Relaxed structures: R-3m CuAlO2(01-12) on P63/mmc MoTe2(0001)

5 cells of CuAlO2(01-12) on 8 of MoTe2(0001), with [01-1-1] along [1-100]; the film is strained by +4.4% and +0.1% in the plane and −1.5% along its normal. The learned potential PET-MAD placed the film on the substrate, for up to three pairs of terminations. DFT then relaxed up to 6 Å on each side of the interface, with the rest of the substrate held and the rest of the film rigid, and the same atoms of each slab alone.

The interface (40 Al, 40 Cu, 32 Mo, 80 O and 64 Te atoms), relaxed in r2SCAN+rVV10:
256
Lattice="0 6.1415 0 -14.1833 0 0 0 0 57.6" pbc="T T F"
Te -12.415 1.024 6.525
Te -8.869 1.024 6.525
Te -5.324 1.024 6.525
Te -1.778 1.024 6.525
Te -10.642 4.094 6.525
Te -7.097 4.094 6.525
Te -3.551 4.094 6.525
Te -0.005 4.094 6.525
Mo -10.644 2.048 8.315
Mo -7.099 2.048 8.315
Mo -3.553 2.048 8.315
Mo -0.007 2.048 8.315
Mo -12.417 5.119 8.315
Mo -8.871 5.119 8.315
Mo -5.326 5.119 8.315
Mo -1.78 5.119 8.315
Te -12.416 1.024 10.108
Te -8.87 1.024 10.108
Te -5.325 1.024 10.108
Te -1.779 1.024 10.108
Te -10.643 4.094 10.108
Te -7.098 4.094 10.108
Te -3.552 4.094 10.108
Te -0.006 4.094 10.108
Te -10.637 2.047 13.586
Te -7.092 2.047 13.586
Te -3.546 2.047 13.586
Te 0 2.047 13.586
Te -12.41 5.118 13.586
Te -8.865 5.118 13.586
Te -5.319 5.118 13.586
Te -1.773 5.118 13.586
Mo -12.41 1.024 15.382
Mo -8.865 1.024 15.382
Mo -5.319 1.024 15.382
Mo -1.773 1.024 15.382
Mo -10.637 4.094 15.382
Mo -7.092 4.094 15.382
Mo -3.546 4.094 15.382
Mo 0 4.094 15.382
Te -10.637 2.047 17.177
Te -7.092 2.047 17.177
Te -3.546 2.047 17.177
Te 0 2.047 17.177
Te -12.41 5.118 17.177
Te -8.865 5.118 17.177
Te -5.319 5.118 17.177
Te -1.773 5.118 17.177
Te -12.41 1.024 20.706
Te -8.865 1.024 20.706
Te -5.319 1.024 20.706
Te -1.773 1.024 20.706
Te -10.637 4.094 20.706
Te -7.092 4.094 20.706
Te -3.546 4.094 20.706
Te 0 4.094 20.706
Mo -10.637 2.047 22.501
Mo -7.092 2.047 22.501
Mo -3.546 2.047 22.501
Mo 0 2.047 22.501
Mo -12.41 5.118 22.501
Mo -8.865 5.118 22.501
Mo -5.319 5.118 22.501
Mo -1.773 5.118 22.501
Te -12.41 1.024 24.297
Te -8.865 1.024 24.297
Te -5.319 1.024 24.297
Te -1.773 1.024 24.297
Te -10.637 4.094 24.297
Te -7.092 4.094 24.297
Te -3.546 4.094 24.297
Te 0 4.094 24.297
Te -10.638 2.05 27.768
Te -7.092 2.039 27.766
Te -3.547 2.032 27.766
Te -0.001 2.041 27.767
Te -12.41 5.1 27.795
Te -8.865 5.1 27.794
Te -5.319 5.099 27.78
Te -1.773 5.099 27.781
Mo -12.41 1.029 29.556
Mo -8.867 1.028 29.557
Mo -5.322 1.015 29.558
Mo -1.771 1.016 29.558
Mo -10.636 4.07 29.595
Mo -7.08 4.069 29.58
Mo -3.547 4.069 29.571
Mo -0.012 4.069 29.583
Te -12.428 5.133 31.345
Te -8.843 5.132 31.346
Te -14.179 2.017 31.37
Te -10.639 2.018 31.38
Te -7.098 2.016 31.368
Te -3.546 2.014 31.358
Te -5.304 5.116 31.35
Te -1.793 5.118 31.351
O -6.433 3.644 34.14
O -0.747 3.639 34.143
O -3.59 3.667 34.129
O -12.096 3.598 34.165
O -9.268 3.601 34.163
Cu -12.092 1.748 34.52
Cu -9.273 1.751 34.519
Cu -6.439 1.785 34.5
Cu -3.588 1.803 34.493
Cu -0.74 1.781 34.502
Al -10.682 4.649 34.636
Al -13.511 4.672 34.615
Al -7.853 4.676 34.61
Al -5.012 4.712 34.578
Al -2.167 4.71 34.581
O -12.091 5.995 34.871
O -9.274 5.997 34.87
O -6.441 6.031 34.859
O -3.589 6.048 34.855
O -0.738 6.027 34.859
O -13.52 4.512 36.443
O -7.843 4.514 36.439
O -5.008 4.527 36.417
O -2.172 4.526 36.419
O -10.681 4.503 36.458
Cu -13.523 2.655 36.848
Cu -7.841 2.657 36.845
Cu -5.006 2.666 36.825
Cu -2.174 2.665 36.827
Al -12.102 5.733 36.812
Al -9.261 5.734 36.811
Al -6.424 5.744 36.798
Al -3.59 5.75 36.791
Al -0.756 5.743 36.8
Cu -10.681 2.649 36.861
O -13.516 0.806 37.233
O -10.682 0.8 37.234
O -7.847 0.807 37.232
O -5.01 0.816 37.23
O -2.17 0.815 37.23
O -3.59 5.373 38.648
O -12.101 5.371 38.66
O -9.262 5.372 38.659
O -6.425 5.372 38.652
O -0.755 5.372 38.653
Al -13.518 0.441 39.109
Al -10.681 0.441 39.109
Al -7.845 0.441 39.109
Al -5.008 0.441 39.109
Al -2.171 0.441 39.109
Cu -12.101 3.511 39.111
Cu -9.264 3.511 39.111
Cu -6.428 3.511 39.111
Cu -3.591 3.511 39.111
Cu -0.754 3.511 39.111
O -12.1 1.638 39.598
O -9.263 1.638 39.598
O -6.427 1.638 39.598
O -3.59 1.638 39.598
O -0.753 1.638 39.598
O -13.518 6.099 40.944
O -10.681 6.099 40.944
O -7.845 6.099 40.944
O -5.008 6.099 40.944
O -2.171 6.099 40.944
Al -12.1 1.154 41.433
Al -9.263 1.154 41.433
Al -6.426 1.154 41.433
Al -3.59 1.154 41.433
Al -0.753 1.154 41.433
Cu -13.519 4.225 41.434
Cu -10.682 4.225 41.434
Cu -7.846 4.225 41.434
Cu -5.009 4.225 41.434
Cu -2.173 4.225 41.434
O -13.518 2.351 41.922
O -10.681 2.351 41.922
O -7.845 2.351 41.922
O -5.008 2.351 41.922
O -2.172 2.351 41.922
O -12.1 0.67 43.267
O -9.263 0.67 43.267
O -6.426 0.67 43.267
O -3.59 0.67 43.267
O -0.753 0.67 43.267
Al -13.518 1.867 43.756
Al -10.681 1.867 43.756
Al -7.845 1.867 43.756
Al -5.008 1.867 43.756
Al -2.171 1.867 43.756
Cu -12.101 4.938 43.757
Cu -9.264 4.938 43.757
Cu -6.428 4.938 43.757
Cu -3.591 4.938 43.757
Cu -0.754 4.938 43.757
O -12.1 3.064 44.245
O -9.263 3.064 44.245
O -6.427 3.064 44.245
O -3.59 3.064 44.245
O -0.753 3.064 44.245
O -13.518 1.384 45.59
O -10.681 1.384 45.59
O -7.845 1.384 45.59
O -5.008 1.384 45.59
O -2.171 1.384 45.59
Al -12.1 2.581 46.079
Al -9.263 2.581 46.079
Al -6.426 2.581 46.079
Al -3.59 2.581 46.079
Al -0.753 2.581 46.079
Cu -13.519 5.652 46.08
Cu -10.682 5.652 46.08
Cu -7.846 5.652 46.08
Cu -5.009 5.652 46.08
Cu -2.173 5.652 46.08
O -13.519 3.793 46.538
O -10.682 3.793 46.538
O -7.846 3.793 46.538
O -5.009 3.793 46.538
O -2.172 3.793 46.538
O -12.099 2.215 47.96
O -9.262 2.215 47.96
O -6.426 2.215 47.96
O -3.589 2.215 47.96
O -0.752 2.215 47.96
Cu -12.099 0.37 48.362
Cu -9.263 0.37 48.362
Cu -6.426 0.37 48.362
Cu -3.589 0.37 48.362
Cu -0.753 0.37 48.362
Al -13.518 3.423 48.393
Al -10.681 3.423 48.393
Al -7.845 3.423 48.393
Al -5.008 3.423 48.393
Al -2.171 3.423 48.393
O -12.099 4.652 48.757
O -9.262 4.652 48.757
O -6.426 4.652 48.757
O -3.589 4.652 48.757
O -0.752 4.652 48.757
O -13.517 3.154 50.343
O -10.681 3.154 50.343
O -7.844 3.154 50.343
O -5.007 3.154 50.343
O -2.171 3.154 50.343
Al -12.099 4.503 50.593
Al -9.262 4.503 50.593
Al -6.426 4.503 50.593
Al -3.589 4.503 50.593
Al -0.752 4.503 50.593
Cu -13.518 1.246 50.675
Cu -10.681 1.246 50.675
Cu -7.844 1.246 50.675
Cu -5.008 1.246 50.675
Cu -2.171 1.246 50.675
O -13.518 5.54 51.076
O -10.681 5.54 51.076
O -7.845 5.54 51.076
O -5.008 5.54 51.076
O -2.171 5.54 51.076

The strained slab of R-3m CuAlO2(01-12) alone (40 Al, 40 Cu and 80 O atoms), relaxed in r2SCAN+rVV10:
160
Lattice="0 6.1415 0 -14.1833 0 0 0 0 30.24" pbc="T T F"
O -12.101 3.65 6.645
O -9.264 3.65 6.645
O -6.427 3.65 6.645
O -3.591 3.65 6.645
O -0.754 3.65 6.645
Cu -12.1 1.804 7.059
Cu -9.264 1.804 7.059
Cu -6.427 1.804 7.059
Cu -3.591 1.804 7.059
Cu -0.754 1.804 7.059
Al -13.519 4.68 7.132
Al -10.682 4.681 7.132
Al -7.846 4.68 7.132
Al -5.009 4.68 7.131
Al -2.172 4.68 7.132
O -12.101 6.033 7.38
O -9.264 6.033 7.38
O -6.427 6.033 7.38
O -3.591 6.033 7.38
O -0.754 6.033 7.38
O -13.519 4.526 8.96
O -10.682 4.526 8.96
O -7.846 4.526 8.96
O -5.009 4.526 8.96
O -2.172 4.526 8.96
Al -12.101 5.754 9.324
Al -9.264 5.754 9.324
Al -6.427 5.754 9.324
Al -3.591 5.754 9.324
Al -0.754 5.754 9.324
Cu -13.519 2.668 9.366
Cu -10.682 2.668 9.366
Cu -7.846 2.668 9.366
Cu -5.009 2.668 9.366
Cu -2.172 2.668 9.366
O -13.519 0.819 9.757
O -10.682 0.819 9.757
O -7.846 0.819 9.757
O -5.009 0.819 9.757
O -2.172 0.819 9.757
O -12.101 5.382 11.178
O -9.264 5.382 11.178
O -6.427 5.382 11.178
O -3.591 5.382 11.178
O -0.754 5.382 11.178
Al -13.519 0.452 11.635
Al -10.682 0.452 11.635
Al -7.845 0.452 11.635
Al -5.009 0.452 11.635
Al -2.172 0.452 11.635
Cu -12.102 3.523 11.636
Cu -9.265 3.523 11.636
Cu -6.428 3.523 11.636
Cu -3.592 3.523 11.636
Cu -0.755 3.523 11.636
O -12.101 1.649 12.124
O -9.264 1.649 12.124
O -6.427 1.649 12.124
O -3.591 1.649 12.124
O -0.754 1.649 12.124
O -13.519 6.11 13.469
O -10.682 6.11 13.469
O -7.846 6.11 13.469
O -5.009 6.11 13.469
O -2.172 6.11 13.469
Al -12.1 1.165 13.958
Al -9.264 1.165 13.958
Al -6.427 1.165 13.958
Al -3.591 1.165 13.958
Al -0.754 1.165 13.958
Cu -13.52 4.236 13.96
Cu -10.683 4.236 13.96
Cu -7.847 4.236 13.96
Cu -5.01 4.236 13.96
Cu -2.173 4.236 13.96
O -13.519 2.362 14.447
O -10.682 2.362 14.447
O -7.846 2.362 14.447
O -5.009 2.362 14.447
O -2.172 2.362 14.447
O -12.1 0.682 15.793
O -9.264 0.682 15.793
O -6.427 0.682 15.793
O -3.591 0.682 15.793
O -0.754 0.682 15.793
Al -13.519 1.878 16.281
Al -10.682 1.878 16.281
Al -7.845 1.878 16.281
Al -5.009 1.878 16.281
Al -2.172 1.878 16.281
Cu -12.102 4.949 16.283
Cu -9.265 4.949 16.283
Cu -6.428 4.949 16.283
Cu -3.592 4.949 16.283
Cu -0.755 4.949 16.283
O -12.101 3.075 16.77
O -9.264 3.075 16.77
O -6.427 3.075 16.77
O -3.591 3.075 16.77
O -0.754 3.075 16.77
O -13.519 1.395 18.116
O -10.682 1.395 18.116
O -7.846 1.395 18.116
O -5.009 1.395 18.116
O -2.172 1.395 18.116
Al -12.1 2.592 18.604
Al -9.264 2.592 18.604
Al -6.427 2.592 18.604
Al -3.591 2.592 18.604
Al -0.754 2.592 18.604
Cu -13.52 5.663 18.606
Cu -10.683 5.663 18.606
Cu -7.847 5.663 18.606
Cu -5.01 5.663 18.606
Cu -2.173 5.663 18.606
O -13.52 3.804 19.063
O -10.683 3.804 19.063
O -7.846 3.804 19.063
O -5.01 3.804 19.063
O -2.173 3.804 19.063
O -12.1 2.226 20.485
O -9.263 2.226 20.485
O -6.426 2.226 20.485
O -3.59 2.226 20.485
O -0.753 2.226 20.485
Cu -12.1 0.382 20.887
Cu -9.263 0.382 20.887
Cu -6.427 0.382 20.887
Cu -3.59 0.382 20.887
Cu -0.753 0.382 20.887
Al -13.519 3.434 20.918
Al -10.682 3.434 20.918
Al -7.845 3.434 20.918
Al -5.009 3.434 20.918
Al -2.172 3.434 20.918
O -12.1 4.663 21.283
O -9.263 4.663 21.283
O -6.426 4.663 21.283
O -3.59 4.663 21.283
O -0.753 4.663 21.283
O -13.518 3.165 22.869
O -10.681 3.165 22.869
O -7.845 3.165 22.869
O -5.008 3.165 22.869
O -2.171 3.165 22.869
Al -12.1 4.514 23.119
Al -9.263 4.514 23.119
Al -6.426 4.514 23.119
Al -3.59 4.514 23.119
Al -0.753 4.514 23.119
Cu -13.518 1.258 23.2
Cu -10.682 1.258 23.2
Cu -7.845 1.258 23.2
Cu -5.008 1.258 23.2
Cu -2.172 1.258 23.2
O -13.519 5.552 23.602
O -10.682 5.552 23.602
O -7.846 5.552 23.602
O -5.009 5.552 23.602
O -2.172 5.552 23.602
